Relaxed structures: Fm-3m Rh(100) on P4/nmm WO3(001)

4 cells of Rh(100) on 1 of WO3(001), with [01-1] along [100]; the film is strained by −1.2% and −1.2% in the plane and +1.1% along its normal. The learned potential PET-MAD placed the film on the substrate, for up to three pairs of terminations. DFT then relaxed up to 6 Å on each side of the interface, with the rest of the substrate held and the rest of the film rigid, and the same atoms of each slab alone.

The strained slab of Fm-3m Rh(100) alone (Rh28), relaxed in r2SCAN+rVV10:
28
Lattice="5.3025 0 0 0 5.3025 0 0 0 25.6" pbc="T T F"
Rh 1.323 0.013 7.139
Rh 3.976 0.014 7.139
Rh 1.326 2.664 7.138
Rh 3.976 2.666 7.138
Rh 2.647 1.34 8.978
Rh 5.298 1.34 8.979
Rh 2.647 3.991 8.977
Rh 5.298 3.991 8.98
Rh 1.32 0.016 10.889
Rh 3.971 0.016 10.889
Rh 1.32 2.667 10.889
Rh 3.971 2.667 10.889
Rh 2.645 1.342 12.801
Rh 5.296 1.342 12.801
Rh 2.645 3.994 12.801
Rh 5.296 3.994 12.801
Rh 1.321 0.017 14.715
Rh 3.972 0.017 14.715
Rh 1.321 2.668 14.715
Rh 3.972 2.668 14.715
Rh 2.647 1.34 16.623
Rh 5.299 1.34 16.623
Rh 2.647 3.991 16.623
Rh 5.299 3.991 16.623
Rh 1.325 0.014 18.462
Rh 3.976 0.014 18.462
Rh 1.325 2.665 18.462
Rh 3.976 2.665 18.462
